Relaxed crystal structures

Ni2FeGa (I4/mmm), relaxed in r2SCAN:
{"group": "I4/mmm", "cell": {"a": 3.804, "c": 6.445}, "sites": [["Ga", "2a", 0, 0, 0], ["Fe", "2b", 0, 0, 0.5], ["Ni", "4d", 0, 0.5, 0.25]]}
